Relaxed point defects in Th5N6F2 (R-3m)

Each is one defect in a periodic cell, named by the atoms that it adds and removes. Nearby atoms may have rearranged, and its site needn't be the most stable one. Unless it was free, the lattice is the bulk crystal's, which may come from another functional.

One N vacancy (F14N41Th35, net moment 1 μB), relaxed in r2SCAN:
90
Lattice="7.8544 6.8021 0 -9.818 3.401 0 -9.818 1.1337 15.9101" pbc="T T T"
Th -9.818 3.401 0.085
N -2.01 1.16 1.191
N -3.924 4.533 1.198
N -0.002 4.516 1.226
N 3.939 4.536 1.225
N -7.809 4.567 1.193
N -1.96 7.883 1.195
N 1.953 7.944 1.227
Th -3.931 2.259 2.991
Th -0.003 2.277 2.987
Th -5.896 5.676 2.991
Th -1.954 5.667 2.991
Th 1.964 5.667 3.001
Th -3.931 9.062 2.989
Th 0.009 9.068 2.988
N -5.905 3.396 3.582
N -1.951 3.39 3.584
N -7.875 6.794 3.588
N -3.924 6.817 3.582
N 0.005 6.824 3.585
N 3.946 6.787 3.585
N -7.927 2.311 5.384
N -3.93 2.264 5.413
N -9.819 5.582 5.384
N -5.89 5.671 5.413
N -1.96 5.666 5.412
N 1.964 5.668 5.417
N -3.852 9.11 5.384
Th -5.896 3.406 5.977
Th -1.965 3.393 5.977
Th -7.856 6.796 5.98
Th -3.919 6.803 5.977
Th -0.002 6.806 5.979
Th -5.884 10.203 5.98
Th -9.817 3.401 6.168
F -5.906 1.144 7.211
F -3.926 4.534 7.217
F 0 4.515 7.211
F -5.873 7.943 7.211
F -11.793 4.539 7.269
F -7.844 4.542 7.27
F -1.962 7.923 7.266
F -5.886 3.401 8.648
F -11.781 6.804 8.648
F -7.848 6.809 8.646
F -3.93 6.798 8.646
F 0.005 6.792 8.642
F -5.902 10.203 8.643
F -9.818 3.401 8.68
Th -5.896 1.135 9.908
Th -11.792 4.537 9.93
Th -7.842 4.54 9.932
Th -3.923 4.535 9.906
Th -9.815 7.931 9.91
Th -5.89 7.939 9.91
Th -1.964 7.923 9.924
N -7.857 2.269 10.485
N -13.751 5.67 10.483
N -9.818 5.665 10.486
N -5.883 5.672 10.486
N -1.958 5.66 10.484
N -7.855 9.072 10.481
N -3.929 9.068 10.484
N -15.717 4.539 12.321
N -11.788 4.53 12.33
N -7.848 4.537 12.335
N -3.919 4.536 12.321
N -9.815 7.931 12.326
N -5.891 7.938 12.326
N -1.964 7.929 12.309
Th -11.775 2.258 12.906
Th -7.864 2.263 12.906
Th -13.753 5.671 12.899
Th -9.824 5.665 12.903
Th -5.876 5.669 12.903
Th -11.776 9.071 12.906
Th -7.854 9.077 12.897
N -13.754 3.404 14.719
N -9.816 3.427 14.736
N -15.696 6.801 14.716
N -11.78 6.799 14.717
N -3.956 6.788 14.738
N -9.793 10.186 14.741
N -7.854 6.804 14.758
Th -15.713 4.54 15.902
Th -11.785 4.526 15.899
Th -7.856 4.532 15.9
Th -13.736 7.936 15.904
Th -9.817 7.94 15.903
Th -5.889 7.935 15.904
